Relaxed structures from a DFT study of interstitial F in amorphous In-Ga-Zn oxide (In:Ga:Zn = 4:1:1)

They can include metastable forms and reference structures, such as a clean host or a free molecule. Learned potentials proposed many of the starting structures, and made any amorphous part.

A periodic cell (FGa12In48O102Zn12, charge -1), relaxed in r2SCAN:
175
Lattice="13.1748 0 0 0 13.1748 0 0 0 13.1748" pbc="T T T"
In 1.075 4.164 0.095
In 8.93 4.863 0.214
O 1.897 10.71 0.155
O 10.123 3.034 0.35
Ga 1.482 6.995 0.501
Ga 11.363 10.058 0.529
In 4.553 4.678 0.646
O 12.693 8.708 0.605
O 1.89 2.24 0.744
In 5.56 12.585 0.69
Zn 9.567 1.129 0.845
O 9.654 9.707 0.88
O 2.483 5.417 1.043
Zn 0.65 11.986 1.101
Ga 6.713 2.366 1.247
O 10.211 6.342 1.185
O 3.996 8.619 1.272
Ga 3.066 10.181 1.567
O 7.539 8.178 1.659
O 7.477 11.939 1.725
In 11.445 2.849 1.94
O 12.267 10.929 1.905
O 5.448 3.438 2.089
O 4.433 11.305 2.054
O 11.104 0.84 2.16
O 8.323 2.006 2.24
O 1.429 7.696 2.161
O 8.117 4.984 2.251
O 4.84 6.133 2.265
O 5.767 0.81 2.425
Ga 0.235 9.16 2.384
O 0.013 3.769 2.461
In 8.492 10.278 2.519
In 5.615 8.149 2.558
O 0.715 0.002 2.733
In 8.943 6.897 2.72
In 1.287 2.024 2.757
O 1.644 10.399 2.768
In 2.913 6.606 3.117
In 7.899 0.216 3.216
In 6.275 4.908 3.335
In 11.621 12.385 3.317
O 3.156 2.469 3.493
Zn 8.934 3.637 3.452
O 6.532 9.788 3.6
Ga 4.584 1.334 3.719
O 9.559 11.935 3.667
O 9.356 8.724 3.795
O 12.636 8.588 3.939
O 10.731 3.203 3.994
In 5.308 11.438 3.99
O 6.761 6.914 4.151
O 4.068 7.981 4.32
In 1.655 12.039 4.259
O 9.869 5.991 4.412
O 3.761 12.866 4.354
O 1.872 5.518 4.516
In 12.502 4.189 4.677
O 0.732 2.606 4.819
O 7.631 4.075 4.826
O 6.81 12.62 4.803
O 4.756 4.754 4.962
In 11.1 7.517 4.95
O 12.717 11.568 4.982
In 2.871 3.736 5.091
In 7.618 8.665 5.078
O 5.303 2.003 5.264
O 8.734 1.054 5.436
O 2.152 10.429 5.554
Zn 9.032 12.13 5.572
In 5.219 6.634 5.74
In 0.235 9.555 5.659
O 1.697 0.214 5.936
Zn 8.598 5.586 5.914
O 12.395 5.884 5.871
Zn 6.104 3.705 6.009
O 8.118 10.441 6.066
O 4.822 11.008 6.143
In 9.971 2.482 6.246
In 3.667 9.158 6.156
Ga 0.525 1.574 6.347
In 6.755 0.917 6.383
O 11.446 8.906 6.422
O 5.915 8.55 6.545
In 1.432 6.111 6.624
O 8.769 7.625 6.57
In 3.562 12.702 6.613
O 12.053 0.743 6.659
O 11.891 3.261 6.672
O 1.973 4.099 6.879
O 6.699 5.667 7.027
O 3.543 7.039 6.967
O 0.859 8.026 6.96
O 10.22 11.654 7.095
In 12.251 11.955 7.214
O 9.386 4.308 7.297
In 9.608 9.539 7.348
In 6.503 10.701 7.462
O 5.019 0.529 7.709
O 6.57 2.759 7.662
O 0.299 10.429 7.846
O 7.424 12.673 7.849
In 11.611 4.966 7.871
In 7.189 7.57 8.067
O 9.758 1.371 8.232
O 0.86 1.785 8.223
O 3.247 9.327 8.317
In 12.459 8.265 8.372
O 2.603 12.19 8.389
Zn 4.793 2.325 8.54
Zn 9.247 12.506 8.549
In 7.587 4.348 8.642
O 0.496 5.633 8.617
In 11.841 1.652 8.677
O 7.826 9.499 8.687
O 11.039 6.682 8.815
Ga 3.84 7.62 8.757
Ga 1.936 10.502 8.765
O 10.904 9.504 8.942
In 1.369 3.71 8.965
O 3.377 3.317 9.194
O 5.636 11.306 9.328
Ga 6.118 13.102 9.345
O 5.552 7.746 9.441
O 12.135 3.54 9.529
O 8.042 6.275 9.478
O 12.486 12.925 9.451
In 1.367 0.102 9.579
O 3.028 6.42 9.801
Ga 9.045 1.635 9.932
O 5.953 4.511 10.167
O 5.248 1.347 10.271
O 8.362 3.253 10.334
O 0.22 8.295 10.264
O 9.83 11.951 10.305
O 7.715 0.45 10.368
In 9.815 6.54 10.5
O 1.613 11.049 10.548
In 1.108 6.472 10.637
In 3.84 4.643 10.71
In 10.203 9.906 10.747
O 10.7 1.494 10.793
In 6.196 9.942 10.792
O 1.892 1.37 11.075
In 6.389 6.433 11.053
O 1.662 4.482 11.166
In 6.5 2.695 11.438
F 4.032 9.835 11.428
In 11.264 3.351 11.513
O 8.286 10.018 11.538
In 11.455 12.745 11.469
Zn 3.803 1.419 11.731
O 10.608 5.213 11.844
O 10.367 8.074 11.816
In 0.697 9.578 11.866
Zn 3.045 11.535 11.859
O 11.867 10.623 11.987
In 8.171 12.212 11.962
O 6.171 8.325 12.096
O 6.234 11.598 12.141
O 4.617 6.053 12.232
O 8.163 6.421 12.168
O 2.125 7.911 12.239
O 4.386 3.214 12.258
Ga 0.898 1.378 12.621
Zn 4.189 8.018 12.562
O 13.153 13.009 12.734
O 12.782 2.757 12.764
O 0.099 6.069 12.829
O 3.76 12.995 12.768
In 8.299 8.4 12.903
O 9.86 12.818 12.931
O 6.715 1.133 13.035
O 7.114 3.788 13.131
Zn 11.504 6.905 13.093

A periodic cell (FGa12In48O102Zn12, charge -1), relaxed in HSE06:
175
Lattice="13.1748 0 0 0 13.1748 0 0 0 13.1748" pbc="T T T"
In 8.944 4.874 0.221
O 1.889 10.715 0.159
O 10.17 3.046 0.403
Ga 1.469 6.971 0.488
Ga 11.368 10.047 0.542
In 4.52 4.704 0.642
O 12.693 8.701 0.626
In 5.586 12.594 0.683
Zn 9.598 1.132 0.839
O 1.85 2.251 0.761
O 9.648 9.725 0.869
O 2.464 5.391 0.995
Zn 0.633 11.986 1.121
Ga 6.705 2.377 1.243
O 10.207 6.351 1.182
O 4.013 8.649 1.273
O 7.536 8.182 1.644
Ga 3.075 10.204 1.56
O 7.46 11.938 1.767
O 12.258 10.921 1.921
In 11.393 2.839 2.04
O 4.438 11.327 2.048
O 5.458 3.49 2.054
O 1.44 7.681 2.142
O 11.108 0.826 2.196
O 8.314 1.993 2.235
O 8.113 5.014 2.252
O 4.809 6.159 2.259
O 5.76 0.838 2.428
Ga 0.25 9.144 2.388
In 8.487 10.283 2.516
O 13.129 3.706 2.589
In 5.622 8.161 2.552
In 8.951 6.917 2.711
O 0.737 0 2.76
In 1.278 2.023 2.775
O 1.648 10.392 2.759
In 2.923 6.659 3.134
In 7.883 0.22 3.218
In 6.264 4.945 3.316
In 11.603 12.359 3.33
Zn 8.877 3.628 3.445
O 3.145 2.457 3.506
O 6.521 9.79 3.595
Ga 4.569 1.315 3.732
O 9.547 11.948 3.679
O 9.327 8.741 3.773
O 12.66 8.569 3.948
O 10.659 3.201 4.05
In 5.319 11.442 3.975
O 6.74 6.931 4.144
O 4.077 8.007 4.32
In 1.662 12.012 4.261
O 9.865 6.031 4.409
O 3.768 12.844 4.359
O 1.912 5.558 4.518
In 12.46 4.104 4.738
O 7.603 4.111 4.815
O 6.798 12.632 4.797
O 0.759 2.596 4.888
O 4.759 4.774 4.943
In 11.147 7.482 4.952
O 12.709 11.554 4.981
In 2.877 3.769 5.061
In 7.611 8.67 5.067
O 5.289 1.997 5.268
O 8.699 1.075 5.465
O 2.138 10.389 5.536
Zn 9.005 12.138 5.584
In 5.212 6.644 5.738
In 0.227 9.543 5.673
O 1.733 0.161 5.941
Zn 8.579 5.613 5.907
O 12.401 5.83 5.87
Zn 6.091 3.709 5.987
O 8.11 10.437 6.058
O 4.826 11.008 6.147
In 3.68 9.168 6.15
In 9.873 2.525 6.29
In 6.729 0.915 6.381
Ga 0.587 1.512 6.365
O 11.428 8.887 6.408
O 5.908 8.554 6.536
In 1.43 6.117 6.603
O 8.737 7.633 6.564
In 3.581 12.679 6.629
O 12.12 0.715 6.697
O 11.807 3.237 6.705
O 2.052 4.147 6.87
O 3.536 7.068 6.95
O 6.668 5.688 7.035
O 0.804 8.001 6.967
O 10.212 11.645 7.104
In 12.233 11.932 7.194
O 9.331 4.331 7.304
In 9.592 9.53 7.33
In 6.507 10.697 7.458
O 6.563 2.774 7.642
O 5.017 0.52 7.717
O 0.281 10.434 7.843
O 7.418 12.665 7.821
In 11.622 4.945 7.897
In 7.176 7.577 8.062
O 9.77 1.367 8.243
O 0.894 1.814 8.224
O 3.221 9.332 8.303
In 12.433 8.245 8.378
O 2.585 12.194 8.394
Zn 4.819 2.323 8.549
In 7.553 4.369 8.635
O 0.505 5.606 8.605
Zn 9.239 12.502 8.566
In 11.848 1.663 8.654
Ga 3.844 7.637 8.739
O 7.817 9.499 8.655
O 11.052 6.646 8.837
Ga 1.918 10.508 8.768
In 1.434 3.734 8.914
O 10.866 9.449 8.932
O 3.409 3.321 9.208
O 5.664 11.305 9.336
Ga 6.144 13.098 9.338
O 5.548 7.744 9.428
O 12.09 3.528 9.525
O 8.038 6.288 9.476
O 12.505 12.982 9.495
In 1.373 0.13 9.57
O 3.034 6.436 9.783
Ga 9.042 1.635 9.934
O 5.955 4.548 10.177
O 7.771 0.37 10.323
O 5.309 1.357 10.269
O 8.3 3.225 10.295
O 0.212 8.289 10.259
O 9.888 11.915 10.306
In 9.803 6.531 10.5
O 1.605 11.029 10.55
In 1.122 6.486 10.605
In 3.86 4.672 10.697
O 10.664 1.497 10.83
In 10.252 9.884 10.753
In 6.21 9.963 10.808
In 6.396 6.46 11.05
O 1.934 1.315 11.103
O 1.689 4.506 11.113
In 6.493 2.739 11.449
F 4.047 9.85 11.443
In 11.266 3.342 11.512
O 8.32 9.987 11.501
In 11.467 12.755 11.474
Zn 3.85 1.416 11.734
O 10.557 5.176 11.83
O 10.383 8.053 11.805
In 0.703 9.57 11.866
Zn 3.024 11.54 11.864
In 8.229 12.168 11.919
O 11.884 10.61 12.005
O 6.181 8.341 12.078
O 4.386 3.244 12.249
O 4.629 6.069 12.231
O 8.159 6.436 12.171
O 2.11 7.909 12.239
O 6.308 11.58 12.176
Ga 0.904 1.365 12.622
Zn 4.193 8.033 12.568
O 12.833 2.773 12.67
O 3.809 12.979 12.748
O 0.097 6.051 12.801
O 13.136 13.019 12.761
In 8.301 8.405 12.897
O 9.864 12.815 12.925
O 6.662 1.162 13.028
O 7.178 3.772 13.127
Zn 11.506 6.892 13.087
In 1.119 4.152 13.158
